Relaxed surfaces of Bi12MnIn3O28 (P1)

Miller indices refer to the conventional cell with roughly a = 10.1 Å, b = 7.8 Å, c = 10.1 Å, alpha = 112.7°, beta = 81.7°, gamma = 67.3°. A slab's termination, or an adsorbate's site, needn't be the most stable one. Unless it was free, the lattice is the bulk crystal's, which may come from another functional.

A (301) slab (48 Bi, 12 In, 4 Mn and 112 O atoms, net moment 8 μB), relaxed in r2SCAN with the first 72 atoms held:
176
Lattice="7.7856 0 0 -0.2004 26.4476 0 0 0 26.6017" pbc="T T F"
Bi 1.586 23.159 11.105
Bi 1.766 9.816 11.164
Bi 3.345 19.876 11.245
In 7.683 6.59 11.262
Bi 5.958 9.643 11.303
Bi 0.247 13.131 11.348
In 3.903 13.261 11.335
Bi 5.885 3.362 11.354
Bi 3.488 6.615 11.448
Bi 5.989 16.816 11.39
Bi 5.712 23.111 11.36
Bi 0.181 26.443 11.35
Mn 3.654 26.425 11.389
Bi 1.783 16.608 11.519
In 7.57 19.855 11.457
Bi 1.742 3.293 11.61
O 2.155 14.485 11.73
O 2.295 1.187 11.771
O 5.094 1.292 11.788
O 7.598 24.096 11.773
O -0.041 10.846 11.992
O 5.384 14.76 12.034
O 3.48 4.367 12.139
O 4.153 17.457 12.057
O 0.208 4.713 12.265
O 6.273 7.629 12.426
O 1.564 20.489 12.391
O 1.655 7.417 12.462
O 7.447 17.956 12.557
O 6.101 20.938 12.678
O 2.208 23.08 13.103
O 3.599 26.017 13.214
O 2.368 9.864 13.388
O 5.5 10.131 13.389
O 5.462 23.577 13.405
O 4.067 12.867 13.47
O 7.251 13.164 13.633
O 0.145 0.052 13.715
O 1.567 2.952 13.746
O 3.874 6.903 13.835
O 6.131 3.091 14.045
O 1.064 16.259 13.989
O 3.733 19.905 14.04
O 6.071 16.372 14.072
Bi 5.723 0.945 14.243
Bi 5.543 14.287 14.184
Bi 7.302 11.004 14.324
In 3.654 24.166 14.341
Bi 2.129 0.771 14.382
Bi 4.204 4.26 14.427
In 0.075 4.389 14.414
Bi 1.883 14.24 14.439
Bi 4.138 17.572 14.429
Bi 1.856 20.938 14.433
Bi 2.16 7.944 14.469
In 3.741 10.983 14.536
Mn 7.611 17.553 14.468
Bi 7.245 24.191 14.527
Bi 5.74 7.736 14.598
Bi 5.499 20.869 14.689
O 6.112 5.613 14.809
O 6.052 18.763 14.85
O 3.77 15.224 14.852
O 1.065 18.868 14.867
O 3.916 1.974 15.071
O 1.555 5.888 15.113
O 0.324 8.585 15.136
O 7.236 21.943 15.218
O 3.964 22.289 15.344
O 5.521 11.617 15.47
O 5.411 24.993 15.541
O 2.244 25.204 15.505
O 5.496 14.968 7.227
O 4.1 4.201 7.326
O 2.303 0.963 7.353
O 5.595 1.194 7.409
O 7.271 4.413 7.525
O 5.998 20.781 7.734
O 1.386 20.877 7.767
O 3.571 24.617 7.814
O 1.209 7.577 7.912
O 6.243 7.374 7.985
O 7.621 18.021 7.96
Bi 7.293 2.247 8.103
Bi 1.791 18.819 8.141
In 3.818 2.247 8.216
Bi 4.264 8.688 8.184
O 3.73 10.926 8.17
Bi 5.635 18.742 8.208
Bi 4.027 21.952 8.16
Bi 5.599 5.331 8.282
Bi 1.961 5.469 8.255
Bi 7.29 15.469 8.312
Bi 1.959 12.015 8.396
In 3.907 15.42 8.444
In 7.607 22.033 8.389
Mn 7.695 8.626 8.463
O 6.142 9.825 8.513
Bi 5.559 12.08 8.514
Bi 1.991 25.721 8.526
Bi 5.36 25.535 8.622
O 5.817 23.204 8.72
O 3.849 6.386 8.829
O 1.017 10.13 8.752
O 1.166 23.694 8.942
O 3.752 13.493 9.145
O 3.841 19.973 9.061
O 0.09 26.353 9.073
O 7.623 13.431 9.155
O 2.396 16.485 9.244
O 5.611 3.023 9.265
O 5.545 16.297 9.434
O 3.811 0.394 9.517
O 2.385 3.328 9.573
O 7.718 8.417 10.23
O 6.139 5.482 10.267
O 1.674 5.899 10.307
O 3.849 8.736 10.272
O 6.104 18.807 10.329
O 1.543 19.011 10.272
O 3.286 22.156 10.407
O 0.037 21.755 10.494
O 2.124 11.982 10.608
O 5.454 11.976 10.627
O -0.066 15.844 10.714
O -0.017 2.317 10.895
O 2.148 25.243 10.858
O 4.971 25.182 10.852
O 2.079 11.986 15.459
O 3.627 9.1 15.61
O 6.199 14.177 16.182
O 7.58 17.176 16.298
O 6.121 1.198 16.443
O -0.003 4.051 16.448
O 1.49 1.026 16.491
O 1.676 14.669 16.498
O 3.767 4.568 16.652
O 3.684 17.426 16.691
O 5.28 20.598 16.826
O -0.126 24.316 16.863
O 7.685 10.89 17.04
O 2.085 20.638 17.043
O 5.113 7.511 17.09
Bi 1.547 18.401 17.121
Bi 1.806 5.211 17.198
O 2.367 7.451 17.178
Bi 6.112 5.207 17.442
Mn 3.885 8.729 17.366
In 3.882 22.096 17.411
Bi 4.324 2.012 17.455
Bi 0.468 8.679 17.482
Bi 1.687 11.989 17.486
Bi 5.731 12.034 17.54
In 7.657 15.201 17.539
Bi 0.313 21.893 17.538
In 0.038 2.125 17.585
Bi 3.354 15.44 17.635
Bi 5.98 18.202 17.612
Bi 5.849 25.339 17.581
Bi 1.655 25.454 17.575
O 2.086 23.107 17.849
O 2.218 9.92 17.897
O 4.964 9.999 17.865
O 0.178 6.233 18.047
O 3.488 12.811 17.953
O 4.085 26.309 18.059
O -0.032 19.308 18.182
O 5.28 23.469 18.223
O 6.053 3.143 18.318
O 1.73 3.463 18.316
O 0.292 13.233 18.381
O 6.116 16.247 18.418
O 1.634 16.516 18.377
O 7.514 0.039 18.513
O 3.767 7.973 19.656
O 3.596 6.794 19.879

A (101) slab (24 Bi, 6 In, 2 Mn and 56 O atoms, net moment 2.4 μB), relaxed in r2SCAN with the first 36 atoms held:
88
Lattice="7.7856 0 0 -0.0719 10.6623 0 0 0 28.45" pbc="T T F"
O 0.324 9.193 11.3
Bi 5.74 8.189 11.351
O 3.619 9.889 11.42
O 7.762 1.674 11.505
Bi 1.742 2.836 11.478
O 6.112 6.578 12.75
O 2.295 1.21 12.825
O 5.094 1.306 12.779
O 1.555 6.979 12.839
In 0.075 5.351 13.134
Mn 3.855 0.002 13.213
Bi 4.204 5.252 13.219
Bi 0.31 10.657 13.17
O 1.567 3.791 13.418
O 6.131 4.077 13.583
O 5.021 9.331 13.57
O 2.242 9.471 13.572
O 3.8 0.723 14.938
Bi 1.715 7.834 14.867
O -0.059 8.984 14.871
Bi 5.723 2.44 14.984
O 0.145 1.406 15.068
O 3.916 3.758 15.065
O 0.238 6.263 15.104
O 3.422 6.599 15.066
Bi 5.84 7.942 15.102
Bi 2.129 2.378 15.198
O 2.336 8.923 16.544
O 5.591 9.504 16.503
O 1.672 3.982 16.619
O 6.325 3.763 16.772
Bi 3.474 5.234 16.878
In 3.782 10.525 16.928
In 7.698 5.34 17.063
Bi 7.373 10.653 17.064
O 2.444 1.382 17.277
O 0.028 6.394 7.392
O 3.863 1.059 7.511
O 3.885 3.785 7.467
O 7.545 1.482 7.621
Bi 2.103 2.481 7.629
Bi 5.999 7.755 7.644
O -0.034 9.125 7.617
Bi 5.596 2.447 7.66
O 3.75 6.812 7.72
Bi 1.73 7.779 7.664
O 1.74 4.243 8.83
O 6.104 4.017 9.027
O 5.522 9.496 9.002
Bi 3.738 5.227 9.158
O 2.271 9.302 9.191
Bi 7.465 10.591 9.17
In -0.026 5.346 9.273
In 3.857 0.082 9.421
O 5.505 1.444 9.63
O 6.23 6.866 9.592
O 2.283 1.684 9.694
O 1.556 6.849 9.662
O 0.268 4.419 11.193
Bi 2.162 8.26 11.165
Bi 5.881 2.799 11.282
O 3.861 7.084 11.257
O 3.588 3.759 11.402
O 5.583 1.254 17.263
O 6.114 6.718 17.335
O 1.713 6.495 17.571
O 3.618 9.273 18.711
Bi 5.956 2.729 18.776
O 4.237 4.12 18.858
O 0.251 9.295 18.903
O 7.718 4.342 18.971
O 7.593 1.383 19.111
Bi 2.211 2.412 19.131
Bi 1.965 7.885 19.117
Bi 5.741 7.8 19.242
O 4.294 1.65 19.649
O 3.687 6.713 19.675
O 0.272 6.777 19.91
Mn 7.442 5.158 20.465
In 3.759 10.384 20.528
O 2.061 0.891 20.617
O 6.122 3.672 20.729
Bi 4.227 4.908 20.843
O 5.642 9.659 20.774
Bi 0.166 10.345 20.796
O 5.958 6.136 20.86
O 2.036 8.945 20.938
O 0.734 4.708 21.55

A (103) slab (48 Bi, 12 In, 4 Mn and 112 O atoms, net moment 10.9 μB), relaxed in r2SCAN with the first 76 atoms held:
176
Lattice="7.7856 0 0 -0.0873 26.015 0 0 0 26.1909" pbc="T T F"
O 3.48 2.149 10.844
O 7.727 8.271 10.828
O 4.209 15.036 10.944
O -0.057 21.477 10.922
O 2.372 12.161 10.978
O 2.257 25.435 10.978
O 5.54 12.127 11.19
Bi 6.045 14.198 11.337
O 5.506 25.019 11.311
Bi 5.885 1.082 11.543
Bi 1.715 7.338 11.5
Bi 7.287 23.737 11.523
In 0.075 4.309 11.554
Bi 5.84 7.563 11.627
In 3.782 10.725 11.588
Bi 7.373 10.909 11.623
Bi 1.84 14.253 11.575
Bi 4.195 17.318 11.599
Mn 7.668 17.349 11.629
Bi 1.751 20.363 11.631
In 3.726 23.931 11.611
Bi 1.742 1.302 11.691
Bi 4.204 4.28 11.682
O 5.591 9.65 11.843
Bi 5.943 20.438 11.84
O 5.485 22.571 12.049
O -0.027 13.263 12.119
O 2.336 9.204 12.218
O 3.958 19.575 12.306
O 2.353 22.484 12.301
O 7.762 0.377 12.395
O 3.422 6.455 12.386
O 0.238 6.205 12.614
O 6.127 16.594 12.62
O 7.613 18.946 12.602
O 1.567 3.215 12.7
O 6.131 3.542 12.666
O 1.121 16.479 12.701
O 5.44 14.146 13.49
O 5.094 0.827 13.642
O 2.295 0.777 13.736
O 4.093 11.071 13.687
O 2.211 13.77 13.653
O 3.603 24.361 13.763
O 7.365 10.841 13.974
O 3.826 16.963 13.958
O 3.916 4.154 14.053
O 6.23 8.112 14.109
O 6.258 20.853 14.108
O 0.309 23.728 14.075
O 1.639 20.82 14.32
O 1.693 7.696 14.442
Bi 2.145 22.89 14.467
Bi 5.6 16.03 14.63
Bi 3.474 6.414 14.653
In 7.698 6.608 14.741
Bi 1.984 9.774 14.673
In 3.96 13.001 14.685
In 7.667 19.418 14.718
Bi 5.725 22.945 14.705
Bi 0.294 26.011 14.729
Mn 3.855 0.026 14.759
Bi 5.723 3.04 14.761
Bi 5.627 9.994 14.821
Bi 0.303 12.972 14.812
Bi 1.94 16.255 14.757
Bi 3.473 19.601 14.753
Bi 2.129 3.115 14.97
O 1.691 18.342 14.974
O 1.672 5.248 15.179
O 3.858 21.955 15.249
O 6.221 17.896 15.348
O 0.145 2.252 15.437
O 6.325 5.161 15.432
O 3.861 9.069 15.525
O 7.307 15.147 15.517
O 4.294 19.724 7.403
O 5.445 22.904 7.44
O 3.504 6.909 7.514
O 5.007 9.272 7.463
O 2.159 9.455 7.736
O 2.09 22.612 7.668
O 3.85 25.67 7.81
O 1.759 3.589 7.912
O 1.608 16.327 7.891
O 6.138 16.778 7.946
O 6.237 3.382 8.009
O 0.327 6.244 8.019
O 3.747 12.83 8.009
O 7.533 19.382 8.167
Bi 5.494 11.23 8.25
In 3.887 21.607 8.345
O 1.691 1.025 8.415
In 7.765 2.169 8.443
Bi 3.457 2.273 8.436
Bi 5.861 5.448 8.411
Bi 0.324 8.611 8.445
Bi 1.892 18.387 8.443
Bi 2.203 5.588 8.482
Mn 3.724 8.554 8.494
Bi 3.519 14.965 8.495
Bi 0.279 21.595 8.529
Bi 5.507 24.618 8.519
In 7.642 15.451 8.629
Bi 5.616 18.662 8.595
Bi 2.095 24.747 8.607
Bi 2.064 11.784 8.805
O 6.418 0.457 8.907
O 3.92 4.529 9.134
O 1.64 14.073 9.123
O 6.255 13.976 9.206
O 7.351 10.627 9.335
O 3.815 17.702 9.369
O 7.282 23.788 9.366
O 2.202 7.783 9.542
O 3.862 10.364 9.457
O 2.141 20.739 9.516
O 3.867 23.59 9.547
O 4.952 7.67 9.636
O 5.281 20.57 9.75
O 0.269 2.371 10.539
O 6.19 5.126 10.503
O 1.657 5.356 10.516
O 1.182 18.07 10.51
O 7.55 15.711 10.732
O 6.127 18.136 10.69
O 3.842 1.599 15.739
O 2.218 25.291 15.734
O 5.536 11.954 15.803
O 4.201 14.882 15.771
O 5.053 25.203 15.82
O 2.3 12.225 15.859
O 1.46 22.793 16.551
O 1.07 9.673 16.749
O 7.761 7.092 16.788
O 6.089 9.495 16.837
O 0.051 19.753 16.789
O 6.04 22.465 16.808
O 3.503 19.679 17.002
O 4 6.558 17.061
O 7.692 25.801 17.07
O 0.027 12.725 17.155
O 2.043 3.217 17.417
O 4.989 3.782 17.448
O 2.673 16.964 17.426
Bi 5.871 5.612 17.473
Bi 6.061 18.521 17.669
Bi 1.674 24.655 17.726
Bi 0.327 1.957 17.828
In 3.757 2.061 17.82
Bi 4.233 8.627 17.832
Mn 7.7 8.766 17.804
Bi 1.718 18.746 17.792
Bi 1.451 5.988 17.931
Bi 6.08 11.694 17.857
Bi 7.342 15.047 17.876
In 3.873 15.144 17.855
O 5.585 16.272 17.939
Bi 4.282 21.677 17.89
Bi 5.589 25.059 17.899
Bi 2.02 11.89 17.959
In 0.026 21.703 17.965
O 4.188 11.088 18.311
O 2.336 13.96 18.331
O 3.57 24.136 18.296
O 2.074 0.706 18.404
O 5.373 1.019 18.434
O 7.52 4.839 18.431
O 5.658 13.7 18.402
O 0.074 17.589 18.387
O 5.975 7.519 18.559
O 6.002 20.671 18.714
O 1.145 7.972 18.827
O 7.338 10.346 18.868
O 1.577 20.418 18.921
O 0.396 23.571 18.914
